Relaxed point defects in ZnAlPS (R3m)

Each is one defect in a periodic cell, named by the atoms that it adds and removes. Nearby atoms may have rearranged, and its site needn't be the most stable one. Unless it was free, the lattice is the bulk crystal's, which may come from another functional.

One S vacancy (Al12P12S11Zn12, charge +2), relaxed in r2SCAN:
47
Lattice="-7.6941 2.2211 -6.256 -1.9235 -7.7738 -6.256 -9.6176 1.1105 6.256" pbc="T T T"
P -9.615 -5.55 -10.142
Al -9.642 -3.315 -9.439
S -3.874 -6.65 -7.122
S -13.452 -3.312 -7.137
S -9.607 -3.341 -7.133
S -5.754 -3.321 -7.127
S -7.689 -0.022 -7.119
Zn -11.525 -4.432 -6.292
Zn -7.665 -4.425 -6.304
Zn -13.432 -1.094 -6.254
Zn -9.637 -1.147 -6.272
Zn -3.867 -4.436 -6.24
Zn -5.768 -1.127 -6.239
Zn -14.953 -4.696 -6.098
Zn -8.149 1.963 -6.087
P -15.392 -4.435 -3.891
P -11.588 -4.419 -3.932
P -7.663 -4.424 -3.944
P -3.86 -4.44 -3.929
P -17.308 -1.115 -3.892
P -13.459 -1.108 -3.94
P -9.613 -1.092 -3.943
P -5.774 -1.122 -3.928
P -11.524 2.215 -3.939
Al -9.621 -5.554 -3.689
Al -13.474 -5.588 -3.159
Al -5.758 -5.578 -3.194
Al -15.358 -2.202 -3.171
Al -11.521 -2.187 -3.199
Al -7.71 -2.197 -3.195
Al -3.858 -2.228 -3.17
Al -13.427 1.111 -3.199
Al -5.771 1.082 -3.183
Al -9.618 1.11 -3.135
S -11.562 -2.226 -0.893
S -7.668 -2.222 -0.882
S -3.831 -2.218 -0.872
S -13.473 1.093 -0.894
S -5.769 1.124 -0.877
S -9.626 1.102 -0.837
Zn -11.558 -0.015 -0.013
Zn -7.672 0.005 -0.038
Zn -3.893 -0.011 -0.012
Zn -9.618 -2.823 0.158
P -7.698 -0.051 2.322
P -11.557 -0.011 2.317
Al -9.65 -1.1 3.099

One S vacancy (Al12P12S11Zn12, charge -2), relaxed in r2SCAN:
47
Lattice="-7.6941 2.2211 -6.256 -1.9235 -7.7738 -6.256 -9.6176 1.1105 6.256" pbc="T T T"
P -9.613 -5.533 -10.206
Al -9.588 -3.334 -9.376
S -3.953 -6.609 -7.188
S -5.823 -3.338 -7.161
S -13.369 -3.385 -7.097
S -9.597 -3.283 -7.066
S -7.648 0.187 -7.102
Zn -15.755 -4.278 -6.796
Zn -9.539 -1.004 -6.252
Zn -7.716 -4.482 -6.222
Zn -11.466 -4.47 -6.107
P -15.426 -4.42 -4.196
P -13.45 -1.176 -3.957
P -7.674 -4.485 -3.884
P -3.814 -4.445 -3.944
P -17.326 -1.083 -3.904
P -9.597 -1.119 -3.909
P -5.777 -1.118 -3.945
P -11.537 2.208 -3.925
P -11.378 -4.55 -3.742
Al -13.495 -5.487 -3.247
Al -15.417 -2.264 -3.241
Al -11.52 -2.273 -3.154
Al -3.836 -2.213 -3.191
Al -13.455 1.043 -3.178
Al -9.591 1.117 -3.179
Al -5.741 1.141 -3.245
Al -5.718 -5.556 -3.137
Al -7.677 -2.261 -3.135
Al -9.363 -5.744 -2.716
S -11.593 -2.159 -0.862
S -3.85 -2.227 -0.876
S -13.448 1.06 -0.892
S -9.592 1.117 -0.861
S -5.789 1.084 -0.911
S -7.79 -2.354 -0.848
Zn -11.272 -5.959 -0.019
Zn -10.069 -3.822 0.037
Zn -5.811 -3.388 -0.041
Zn -13.505 -3.304 -0.038
Zn -7.719 -0.112 -0.024
Zn -15.418 0.03 -0.05
Zn -11.544 0.019 0.001
Zn -3.859 0.007 -0.012
P -11.532 0.021 2.334
P -7.656 -0.026 2.315
Al -9.588 -1.085 3.115

One S vacancy (Al12P12S11Zn12, charge -3, atomic moments summing to 0.4 μB), relaxed in r2SCAN:
47
Lattice="-7.6941 2.2211 -6.256 -1.9235 -7.7738 -6.256 -9.6176 1.1105 6.256" pbc="T T T"
P -9.632 -5.556 -10.226
Al -9.577 -3.339 -9.446
S -3.982 -6.627 -7.181
S -5.817 -3.331 -7.177
S -13.331 -3.339 -7.083
S -9.586 -3.316 -7.118
S -7.687 0.053 -7.15
Zn -15.761 -4.271 -6.711
Zn -7.701 -4.452 -6.189
Zn -9.552 -1.074 -6.248
Zn -11.478 -4.465 -6.117
P -15.423 -4.419 -4.156
P -17.329 -1.142 -4.087
P -5.769 -1.107 -3.951
P -3.831 -4.44 -3.947
P -13.455 -1.131 -3.942
P -9.607 -1.123 -3.898
P -11.551 2.22 -3.909
P -11.413 -4.535 -3.758
P -7.697 -4.467 -3.844
Al -15.427 -2.241 -3.265
Al -13.497 -5.496 -3.238
Al -3.828 -2.207 -3.192
Al -9.603 1.115 -3.162
Al -5.752 1.15 -3.236
Al -5.742 -5.537 -3.118
Al -11.543 -2.272 -3.145
Al -7.663 -2.237 -3.106
Al -13.495 1.096 -3.15
Al -9.425 -5.551 -2.442
S -11.589 -2.2 -0.861
S -3.813 -2.209 -0.876
S -13.437 1.051 -0.866
S -5.793 1.132 -0.9
S -7.653 -2.199 -0.83
S -9.603 1.113 -0.845
Zn -9.985 -4.043 -0.288
Zn -11.282 -6.222 -0.123
Zn -15.407 0.026 -0.052
Zn -13.503 -3.315 -0.048
Zn -5.77 -3.342 -0.028
Zn -11.556 -0.031 -0.006
Zn -3.885 0.021 -0.002
Zn -7.691 -0.022 0.075
P -11.518 0.008 2.33
P -7.682 0.104 2.431
Al -9.572 -1.146 3.044

One P vacancy (Al12P11S12Zn12, charge +3), relaxed in r2SCAN:
47
Lattice="-7.6941 2.2211 -6.256 -1.9235 -7.7738 -6.256 -9.6176 1.1105 6.256" pbc="T T T"
Al -9.611 -2.803 -9.24
S -3.883 -6.64 -7.133
S -13.485 -3.332 -7.099
S -9.609 -3.348 -7.093
S -5.745 -3.313 -7.104
S -7.694 -0.046 -7.137
Zn -15.395 -4.478 -6.29
Zn -11.595 -4.417 -6.252
Zn -7.631 -4.405 -6.252
Zn -13.482 -1.123 -6.25
Zn -9.671 -1.076 -6.267
P -3.881 -4.46 -3.964
P -15.386 -4.389 -3.959
P -17.266 -1.135 -3.962
P -5.803 -1.132 -3.964
P -11.529 -4.452 -3.937
P -7.672 -4.43 -3.935
P -9.596 -1.153 -3.95
P -13.451 -1.102 -3.934
P -11.566 2.262 -3.949
Al -13.458 -5.536 -3.213
Al -9.586 -5.535 -3.212
Al -11.557 -2.246 -3.182
Al -3.859 -2.227 -3.195
Al -13.494 1.11 -3.181
Al -5.786 -5.538 -3.117
Al -15.342 -2.193 -3.125
Al -7.689 -2.243 -3.119
Al -10.078 0.845 -2.982
Al -5.31 0.852 -2.984
S -9.597 -5.538 -0.88
S -11.528 -2.2 -0.876
S -3.872 -2.231 -0.888
S -13.441 1.117 -0.875
S -7.703 -2.243 -0.845
S -9.592 1.122 -0.838
S -5.785 1.13 -0.839
Zn -13.424 -3.291 -0.04
Zn -9.656 -3.313 -0.038
Zn -7.696 -0.065 0.003
Zn -3.85 -0.053 -0.01
Zn -15.334 0.02 -0.039
Zn -11.559 -0.007 0.026
P -11.551 -0.005 2.344
P -7.695 0.016 2.317
Al -9.599 -1.113 3.039
Zn -9.624 1.103 5.564

One P vacancy (Al12P11S12Zn12, charge -3), loosely relaxed in r2SCAN:
47
Lattice="-7.6941 2.2211 -6.256 -1.9235 -7.7738 -6.256 -9.6176 1.1105 6.256" pbc="T T T"
Zn -9.546 -5.517 -11.841
Al -9.87 -3.731 -9.555
S -3.849 -6.643 -7.162
S -5.797 -3.343 -7.172
S -7.682 -0.021 -7.166
S -13.472 -3.331 -7.144
S -9.637 -3.284 -7.137
Zn -7.765 -4.475 -6.311
Zn -3.885 -4.47 -6.284
Zn -15.436 -4.418 -6.284
Zn -11.5 -4.437 -6.26
Zn -5.811 -1.124 -6.284
Zn -9.554 -1.112 -6.209
P -15.593 -4.497 -3.951
P -7.743 -4.472 -3.964
P -3.88 -4.409 -3.951
P -5.761 -1.158 -3.952
P -11.595 -4.382 -3.921
P -17.465 -1.258 -3.949
P -13.482 -1.12 -3.949
P -9.536 -0.903 -3.882
P -11.319 2.19 -3.889
Al -6.243 1.09 -3.301
Al -9.676 -5.586 -3.192
Al -5.781 -5.565 -3.227
Al -13.578 -5.514 -3.172
Al -15.462 -2.262 -3.229
Al -7.711 -2.225 -3.226
Al -3.839 -2.214 -3.187
Al -11.463 -2.123 -3.208
Al -13.336 1.129 -3.202
Al -8.862 1.547 -3.235
S -9.636 -5.553 -0.913
S -11.541 -2.191 -0.892
S -7.693 -2.227 -0.886
S -3.82 -2.205 -0.874
S -13.432 1.101 -0.885
S -9.558 1.141 -0.85
S -5.738 1.081 -0.882
Zn -9.628 -3.368 -0.025
Zn -5.747 -3.322 -0.039
Zn -11.47 0.036 -0.013
Zn -7.66 0.034 -0.004
Zn -3.817 0.061 0.039
P -7.661 -0.075 2.334
P -11.52 0.01 2.327
Al -9.635 -1.226 3.081

One P vacancy (Al12P11S12Zn12, charge +1), relaxed in r2SCAN:
47
Lattice="-7.6941 2.2211 -6.256 -1.9235 -7.7738 -6.256 -9.6176 1.1105 6.256" pbc="T T T"
Al -9.642 -3.482 -9.391
S -3.886 -6.639 -7.129
S -9.62 -3.361 -7.107
S -13.483 -3.331 -7.118
S -5.758 -3.326 -7.108
S -7.701 -0.051 -7.128
Zn -15.385 -4.46 -6.263
Zn -11.567 -4.437 -6.237
Zn -7.688 -4.431 -6.239
Zn -9.666 -1.121 -6.245
P -7.707 -4.451 -3.918
P -3.819 -4.476 -3.916
P -15.498 -4.422 -3.929
P -11.572 -4.403 -3.913
P -17.349 -1.215 -3.923
P -13.452 -1.103 -3.931
P -5.788 -1.069 -3.916
P -9.556 -1.025 -3.92
P -11.438 2.233 -3.93
Al -9.644 -5.567 -3.217
Al -13.529 -5.53 -3.206
Al -5.77 -5.543 -3.175
Al -15.369 -2.211 -3.161
Al -11.506 -2.163 -3.169
Al -7.686 -2.228 -3.175
Al -3.841 -2.216 -3.178
Al -13.396 1.113 -3.169
Al -9.41 1.235 -3.153
Al -5.913 1.166 -3.135
S -9.618 -5.552 -0.88
S -11.52 -2.2 -0.864
S -7.706 -2.229 -0.863
S -3.859 -2.227 -0.875
S -13.438 1.11 -0.864
S -9.578 1.133 -0.853
S -5.793 1.132 -0.851
Zn -13.442 -3.292 0.013
Zn -9.626 -3.32 0.001
Zn -5.793 -3.339 -0.004
Zn -15.351 -0.004 0.013
Zn -11.517 0.011 -0.006
Zn -7.695 -0.017 0.017
Zn -3.871 -0.031 -0.002
P -11.531 0.006 2.33
P -7.673 -0.044 2.342
Al -9.629 -1.175 3.05
Zn -9.643 1.092 5.694

One P vacancy (Al12P11S12Zn12, charge -1), relaxed in r2SCAN:
47
Lattice="-7.6941 2.2211 -6.256 -1.9235 -7.7738 -6.256 -9.6176 1.1105 6.256" pbc="T T T"
Al -9.646 -3.358 -9.8
S -9.63 -3.462 -7.379
S -5.842 -3.286 -7.158
S -3.874 -6.605 -7.143
S -13.49 -3.37 -7.136
S -7.713 0.116 -7.031
Zn -9.545 -1.206 -6.368
Zn -11.525 -4.476 -6.319
Zn -7.751 -4.484 -6.318
Zn -3.94 -4.388 -6.31
Zn -13.442 -1.139 -6.293
Zn -5.832 -1.063 -6.273
Zn -15.459 -4.443 -6.232
Zn -1.973 -7.041 -5.639
P -11.61 -4.451 -3.97
P -7.716 -4.531 -3.968
P -3.913 -4.374 -3.983
P -9.57 -1.203 -4.005
P -13.468 -1.13 -3.952
P -17.303 -1.012 -3.951
P -15.665 -4.47 -3.895
P -5.774 -1.149 -3.939
P -11.245 2.127 -3.884
Al -9.673 -5.569 -3.167
Al -5.749 -5.614 -3.21
Al -13.61 -5.515 -3.195
Al -7.659 -2.315 -3.226
Al -15.443 -2.221 -3.208
Al -11.527 -2.229 -3.209
Al -3.838 -2.192 -3.176
Al -9.092 0.998 -3.174
Al -13.304 1.099 -3.167
Al -6.224 1.021 -3.122
S -9.648 -5.505 -0.854
S -3.809 -2.252 -0.876
S -11.546 -2.218 -0.898
S -7.65 -2.219 -0.906
S -9.56 1.049 -0.862
S -13.434 1.102 -0.862
S -5.746 1.041 -0.825
Zn -9.57 -3.275 -0.03
Zn -11.522 -0.015 0.003
Zn -3.777 -0.03 0.037
Zn -7.666 -0.015 0.065
P -11.518 0.022 2.344
P -7.608 -0.036 2.39
Al -9.585 -1.055 3.195

One P vacancy (Al12P11S12Zn12, charge -2, atomic moments summing to 0.4 μB), relaxed in r2SCAN:
47
Lattice="-7.6941 2.2211 -6.256 -1.9235 -7.7738 -6.256 -9.6176 1.1105 6.256" pbc="T T T"
Zn -9.62 -5.131 -11.936
Al -9.797 -3.669 -9.725
S -3.871 -6.62 -7.164
S -9.635 -3.369 -7.25
S -5.818 -3.312 -7.169
S -13.484 -3.348 -7.142
S -7.687 0.078 -7.084
Zn -7.761 -4.468 -6.314
Zn -15.445 -4.434 -6.26
Zn -11.507 -4.441 -6.283
Zn -3.911 -4.426 -6.301
Zn -9.537 -1.163 -6.283
Zn -5.815 -1.091 -6.279
P -7.734 -4.49 -3.966
P -3.891 -4.413 -3.972
P -15.621 -4.49 -3.924
P -11.597 -4.406 -3.941
P -17.419 -1.175 -3.93
P -5.761 -1.159 -3.943
P -13.477 -1.123 -3.947
P -9.547 -1.004 -3.935
P -11.286 2.165 -3.887
Al -9.674 -5.581 -3.189
Al -5.773 -5.584 -3.222
Al -13.586 -5.515 -3.192
Al -7.694 -2.257 -3.221
Al -15.457 -2.245 -3.222
Al -11.485 -2.159 -3.208
Al -3.831 -2.22 -3.183
Al -13.321 1.115 -3.184
Al -6.209 1.05 -3.19
Al -8.961 1.332 -3.178
S -9.63 -5.525 -0.897
S -11.54 -2.204 -0.895
S -7.679 -2.229 -0.889
S -3.81 -2.232 -0.873
S -13.423 1.101 -0.872
S -9.555 1.109 -0.851
S -5.747 1.06 -0.845
Zn -9.605 -3.328 -0.007
Zn -5.747 -3.341 -0.036
Zn -11.487 0.008 -0.005
Zn -7.672 -0.002 0.032
Zn -3.798 0.01 0.038
P -11.517 0.013 2.335
P -7.644 -0.067 2.364
Al -9.62 -1.162 3.144

One P vacancy (Al12P11S12Zn12, charge -4, atomic moments summing to 0.4 μB), loosely relaxed in r2SCAN:
47
Lattice="-7.6941 2.2211 -6.256 -1.9235 -7.7738 -6.256 -9.6176 1.1105 6.256" pbc="T T T"
Zn -9.543 -5.512 -11.715
Al -9.724 -3.895 -9.629
S -3.858 -6.659 -7.158
S -9.624 -3.32 -7.157
S -5.783 -3.333 -7.16
S -7.697 -0.014 -7.156
S -13.445 -3.334 -7.146
Zn -11.478 -4.46 -6.268
Zn -7.753 -4.473 -6.308
Zn -3.884 -4.493 -6.255
Zn -15.416 -4.405 -6.265
Zn -5.825 -1.109 -6.256
Zn -9.568 -1.144 -6.238
P -7.691 -4.438 -3.961
P -15.518 -4.479 -3.94
P -3.805 -4.469 -3.927
P -11.567 -4.422 -3.923
P -17.41 -1.203 -3.938
P -13.474 -1.114 -3.942
P -5.773 -1.055 -3.929
P -9.591 -0.97 -3.901
P -11.407 2.177 -3.903
Al -6.312 1.303 -3.369
Al -9.013 1.461 -3.277
Al -9.618 -5.551 -3.185
Al -5.739 -5.571 -3.235
Al -13.552 -5.52 -3.169
Al -15.439 -2.249 -3.228
Al -11.483 -2.169 -3.204
Al -7.694 -2.181 -3.235
Al -3.887 -2.242 -3.218
Al -13.392 1.138 -3.204
S -9.597 -5.536 -0.92
S -11.543 -2.209 -0.887
S -7.684 -2.208 -0.891
S -3.833 -2.215 -0.886
S -13.449 1.11 -0.888
S -5.761 1.101 -0.897
S -9.611 1.112 -0.847
Zn -9.605 -3.366 -0.007
Zn -5.748 -3.323 -0.034
Zn -11.507 0.02 0.012
Zn -7.675 0.056 -0.015
Zn -3.845 0.056 0.015
P -11.543 -0.001 2.346
P -7.69 -0.03 2.331
Al -9.632 -1.2 3.088

One Zn vacancy (Al12P12S12Zn11, charge -2), relaxed in r2SCAN:
47
Lattice="-7.6941 2.2211 -6.256 -1.9235 -7.7738 -6.256 -9.6176 1.1105 6.256" pbc="T T T"
P -9.623 -5.555 -10.283
Al -9.606 -3.41 -9.454
S -3.835 -6.674 -7.126
S -13.446 -3.331 -7.122
S -9.62 -3.327 -7.125
S -5.765 -3.331 -7.124
S -7.703 0.011 -7.126
Zn -3.855 -4.525 -6.281
Zn -15.442 -4.402 -6.279
Zn -7.699 -4.448 -6.283
Zn -9.553 -1.083 -6.276
Zn -5.852 -1.081 -6.279
Zn -11.527 -4.448 -6.245
P -15.394 -4.444 -3.938
P -11.543 -4.447 -3.915
P -7.69 -4.439 -3.947
P -3.837 -4.448 -3.931
P -17.313 -1.115 -3.94
P -13.466 -1.11 -3.929
P -9.616 -1.106 -3.922
P -5.767 -1.1 -3.93
P -11.534 2.22 -3.927
Al -5.761 -5.548 -3.18
Al -15.397 -2.228 -3.176
Al -11.532 -2.222 -3.169
Al -7.683 -2.214 -3.181
Al -3.844 -2.221 -3.181
Al -13.458 1.12 -3.167
Al -9.548 1.15 -3.191
Al -5.835 1.158 -3.197
Al -13.485 -5.545 -3.115
Al -9.601 -5.545 -3.122
S -9.6 -5.547 -0.881
S -11.534 -2.224 -0.865
S -7.68 -2.207 -0.868
S -3.839 -2.221 -0.872
S -13.467 1.111 -0.862
S -9.624 1.105 -0.862
S -5.762 1.101 -0.869
Zn -9.604 -3.405 -0.025
Zn -5.756 -3.326 -0.012
Zn -11.555 -0.008 0.007
Zn -7.688 0.012 0.008
Zn -3.783 0.04 -0.026
P -11.535 0.002 2.336
P -7.697 -0.001 2.338
Al -9.619 -1.133 3.141

One Zn vacancy (Al12P12S12Zn11, charge -1, atomic moments summing to 0.5 μB), relaxed in r2SCAN:
47
Lattice="-7.6941 2.2211 -6.256 -1.9235 -7.7738 -6.256 -9.6176 1.1105 6.256" pbc="T T T"
P -9.617 -5.553 -9.981
Al -9.607 -3.251 -9.456
S -3.821 -6.688 -7.095
S -13.449 -3.333 -7.129
S -9.619 -3.347 -7.147
S -5.772 -3.337 -7.138
S -7.705 0.032 -7.095
Zn -15.437 -4.406 -6.286
Zn -11.543 -4.448 -6.251
Zn -7.692 -4.445 -6.275
Zn -9.563 -1.089 -6.305
Zn -5.84 -1.093 -6.314
P -3.858 -4.429 -3.963
P -17.292 -1.08 -3.951
P -9.619 -1.138 -3.953
P -5.764 -1.128 -3.964
P -11.566 2.232 -3.953
P -11.531 -4.457 -3.921
P -15.352 -4.44 -3.944
P -7.696 -4.446 -3.94
P -13.462 -1.11 -3.937
Al -5.764 -5.543 -3.177
Al -15.391 -2.222 -3.181
Al -11.542 -2.236 -3.177
Al -7.68 -2.223 -3.179
Al -3.835 -2.215 -3.187
Al -13.477 1.115 -3.172
Al -9.682 1.073 -3.198
Al -5.696 1.077 -3.201
Al -13.451 -5.556 -3.1
Al -9.604 -5.546 -3.094
S -11.532 -2.221 -0.874
S -7.68 -2.209 -0.876
S -3.842 -2.217 -0.882
S -13.46 1.113 -0.868
S -9.617 1.11 -0.886
S -5.786 1.113 -0.893
S -9.62 -5.555 -0.838
Zn -13.475 -3.402 -0.058
Zn -9.604 -3.39 -0.039
Zn -5.756 -3.328 -0.018
Zn -11.555 -0.012 -0.002
Zn -7.699 -0.004 0.005
Zn -3.801 0.041 -0.05
P -11.529 0.004 2.331
P -7.7 0.014 2.335
Al -9.611 -1.1 3.157

One Al vacancy (Al11P12S12Zn12, charge -3), loosely relaxed in r2SCAN:
47
Lattice="-7.6941 2.2211 -6.256 -1.9235 -7.7738 -6.256 -9.6176 1.1105 6.256" pbc="T T T"
P -9.636 -5.57 -10.177
Al -9.607 -3.339 -9.421
S -3.841 -6.676 -7.135
S -13.478 -3.335 -7.146
S -9.616 -3.343 -7.128
S -5.749 -3.32 -7.14
S -7.691 0.009 -7.132
Zn -15.491 -4.375 -6.265
Zn -9.602 -1.124 -6.265
Zn -7.669 -4.428 -6.151
Zn -11.594 -4.441 -6.148
P -11.39 -4.563 -3.874
P -15.379 -4.451 -3.917
P -7.801 -4.51 -3.879
P -3.836 -4.451 -3.943
P -17.312 -1.105 -3.916
P -13.45 -1.107 -3.938
P -9.619 -1.133 -3.932
P -5.769 -1.104 -3.938
P -11.559 2.225 -3.925
Al -13.377 -5.501 -3.229
Al -5.841 -5.493 -3.225
Al -11.548 -2.352 -3.246
Al -7.675 -2.319 -3.229
Al -15.372 -2.216 -3.198
Al -3.831 -2.217 -3.202
Al -9.646 1.089 -3.172
Al -5.765 1.117 -3.163
Al -13.578 1.163 -3.243
S -9.619 -5.556 -0.91
S -11.521 -2.235 -0.894
S -7.704 -2.237 -0.895
S -3.843 -2.223 -0.888
S -13.454 1.128 -0.892
S -9.623 1.098 -0.876
S -5.775 1.112 -0.87
Zn -11.438 -6.604 -0.011
Zn -9.616 -3.458 -0.008
Zn -5.809 -3.353 -0.015
Zn -13.437 -3.341 -0.03
Zn -15.368 0.026 -0.025
Zn -11.55 -0.016 -0.024
Zn -3.852 0.013 0
Zn -7.713 -0.065 0.111
P -11.531 0 2.32
P -7.718 0.184 2.384
Al -9.524 -1.067 3.03

One Al vacancy (Al11P12S12Zn12, charge -2, atomic moments summing to 0.5 μB), loosely relaxed in r2SCAN:
47
Lattice="-7.6941 2.2211 -6.256 -1.9235 -7.7738 -6.256 -9.6176 1.1105 6.256" pbc="T T T"
P -9.611 -5.553 -10.175
Al -9.625 -3.318 -9.435
S -3.828 -6.674 -7.135
S -13.487 -3.344 -7.124
S -9.639 -3.323 -7.141
S -5.777 -3.341 -7.13
S -7.684 0.022 -7.13
Zn -7.721 -4.462 -6.282
Zn -9.597 -1.109 -6.269
Zn -15.497 -4.404 -6.246
Zn -11.583 -4.435 -6.161
P -7.746 -4.478 -3.97
P -15.351 -4.475 -3.908
P -11.347 -4.505 -3.882
P -3.888 -4.452 -3.945
P -17.32 -1.066 -3.913
P -13.477 -1.122 -3.933
P -9.645 -1.105 -3.935
P -5.795 -1.147 -3.943
P -11.548 2.187 -3.934
Al -5.834 -5.587 -3.172
Al -13.334 -5.51 -3.212
Al -11.565 -2.309 -3.226
Al -7.751 -2.266 -3.175
Al -15.406 -2.233 -3.196
Al -3.838 -2.22 -3.192
Al -13.55 1.128 -3.222
Al -9.614 1.109 -3.162
Al -5.759 1.093 -3.179
S -9.604 -5.551 -0.898
S -11.538 -2.225 -0.886
S -7.717 -2.234 -0.872
S -3.847 -2.233 -0.883
S -13.459 1.107 -0.882
S -9.611 1.107 -0.868
S -5.762 1.081 -0.886
Zn -11.434 -6.597 -0.007
Zn -9.636 -3.452 0.003
Zn -5.808 -3.351 -0.01
Zn -13.447 -3.343 -0.033
Zn -15.38 0.011 -0.03
Zn -11.542 -0.01 -0.02
Zn -3.831 -0.002 -0.013
Zn -7.697 -0.044 0.095
P -11.524 0.004 2.324
P -7.648 0.193 2.375
Al -9.511 -1.025 3.048

One interstitial S atom (Al12P12S13Zn12, charge -2), relaxed in r2SCAN:
49
Lattice="-7.6941 2.2211 -6.256 -1.9235 -7.7738 -6.256 -9.6176 1.1105 6.256" pbc="T T T"
P -9.623 -5.558 -10.222
Al -9.651 -3.337 -9.47
S -3.782 -6.547 -7.19
S -5.849 -3.375 -7.151
S -9.685 -3.309 -7.157
S -7.563 -0.006 -7.192
S -13.635 -3.69 -6.981
Zn -11.573 -4.467 -6.258
Zn -7.814 -4.505 -6.315
Zn -15.558 -4.656 -6.208
Zn -9.466 -1.104 -6.195
Zn -13.914 -1.375 -6.136
P -3.762 -4.426 -4.089
P -5.709 -1.048 -4.082
P -7.755 -4.479 -4.009
P -15.415 -4.454 -3.902
P -11.533 -4.445 -3.941
P -9.48 -1.16 -3.88
P -17.33 -1.132 -3.906
P -13.448 -1.105 -3.93
P -11.51 2.36 -3.881
Al -11.468 -2.207 -3.25
Al -13.412 1.161 -3.252
Al -13.458 -5.565 -3.219
Al -9.621 -5.559 -3.18
Al -15.384 -2.222 -3.179
Al -9.627 1.101 -3.236
Al -5.791 1.082 -3.209
Al -3.832 -2.217 -3.095
Al -5.742 -5.312 -3.034
Al -7.465 -2.323 -3.033
S -5.561 -3.223 -1.957
S -11.61 -2.156 -0.956
S -13.445 1.01 -0.958
S -9.656 -5.578 -0.865
S -3.177 -1.84 -0.894
S -5.778 1.044 -0.895
S -9.578 1.135 -0.922
S -8.078 -2.184 -0.729
Zn -13.465 -3.281 -0.111
Zn -15.348 -0.024 -0.105
Zn -11.475 0.039 -0.062
Zn -9.873 -3.372 0.041
Zn -7.73 -0.01 -0.002
Zn -0.05 -0.033 -0.048
Zn -3.757 0.119 0.06
P -11.522 0.01 2.241
P -7.69 0 2.316
Al -9.625 -1.104 3.036

One interstitial S atom (Al12P12S13Zn12, charge -1, atomic moments summing to 0.6 μB), relaxed in r2SCAN:
49
Lattice="-7.6941 2.2211 -6.256 -1.9235 -7.7738 -6.256 -9.6176 1.1105 6.256" pbc="T T T"
P -9.612 -5.551 -10.21
Al -9.619 -3.334 -9.454
S -3.816 -6.625 -7.195
S -7.643 0.007 -7.191
S -5.844 -3.375 -7.139
S -9.671 -3.333 -7.138
S -13.642 -3.664 -7
Zn -11.581 -4.477 -6.257
Zn -7.767 -4.481 -6.254
Zn -15.563 -4.658 -6.217
Zn -9.5 -1.144 -6.208
Zn -13.983 -1.411 -6.093
P -3.754 -4.446 -4.084
P -5.725 -1.033 -4.08
P -15.398 -4.446 -3.911
P -11.509 -4.441 -3.941
P -7.686 -4.442 -3.925
P -17.317 -1.119 -3.916
P -13.453 -1.106 -3.912
P -9.498 -1.144 -3.892
P -11.511 2.34 -3.897
Al -3.789 -2.191 -3.285
Al -13.442 -5.556 -3.236
Al -9.593 -5.542 -3.158
Al -15.385 -2.221 -3.169
Al -11.475 -2.21 -3.242
Al -9.618 1.11 -3.238
Al -5.773 1.107 -3.197
Al -13.419 1.158 -3.24
Al -5.689 -5.351 -3.024
Al -7.477 -2.258 -3.026
S -5.403 -3.134 -1.815
S -3.294 -1.905 -0.987
S -9.663 -5.583 -0.855
S -11.631 -2.191 -0.948
S -13.478 1.005 -0.945
S -9.585 1.128 -0.932
S -5.795 1.069 -0.883
S -8.06 -2.199 -0.749
Zn -13.491 -3.34 -0.111
Zn -15.406 -0.022 -0.108
Zn -11.489 0.021 -0.112
Zn -9.875 -3.378 0.032
Zn -7.737 -0.011 0.001
Zn -0.038 -0.022 -0.024
Zn -3.818 0.116 0.042
P -11.48 0.031 2.191
P -7.673 0.022 2.316
Al -9.606 -1.094 3.023

One interstitial P atom (Al12P13S12Zn12, charge +1), loosely relaxed in r2SCAN:
49
Lattice="-7.6941 2.2211 -6.256 -1.9235 -7.7738 -6.256 -9.6176 1.1105 6.256" pbc="T T T"
P -9.571 -5.5 -10.207
Al -9.533 -3.297 -9.432
S -3.831 -6.717 -7.133
S -9.629 -3.282 -7.13
S -5.778 -3.338 -7.065
S -7.631 0.012 -7.139
S -13.455 -3.257 -7.036
Zn -19.185 -4.449 -6.273
Zn -11.517 -4.423 -6.258
Zn -9.658 -1.041 -6.341
Zn -15.377 -4.429 -6.229
Zn -7.734 -4.367 -6.211
Zn -13.7 -1.13 -6.041
P -3.766 -4.39 -4.025
P -9.683 -1.041 -3.974
P -15.345 -4.476 -3.899
P -11.517 -4.475 -3.934
P -7.69 -4.359 -3.887
P -17.188 -1.149 -3.947
P -5.935 -1.008 -3.931
P -13.468 -1.085 -3.768
P -11.444 2.376 -3.821
Al -13.431 -5.602 -3.178
Al -9.572 -5.532 -3.155
Al -11.533 -2.243 -3.197
Al -7.824 -2.149 -3.157
Al -9.548 1.171 -3.19
Al -5.768 -5.402 -3.061
P -2.465 -2.791 -3.1
Al -15.337 -2.265 -3.1
Al -13.337 1.173 -3.114
Al -5.762 1.201 -3.129
Al -4.464 -2.04 -2.59
S -9.583 -5.552 -0.861
S -11.507 -2.26 -0.892
S -7.745 -2.167 -0.855
S -9.537 1.158 -0.901
S -13.401 1.123 -0.811
S -5.764 1.204 -0.836
S -4.116 -2.105 -0.41
Zn -11.439 -0.027 -0.198
Zn -13.449 -3.348 -0.114
Zn -9.602 -3.355 -0.004
Zn -15.335 -0.008 -0.02
Zn -7.659 0.039 0.013
Zn -3.881 0.188 0.133
P -11.197 -0.001 2.102
P -7.518 0.042 2.33
Al -9.363 -1.143 3.054
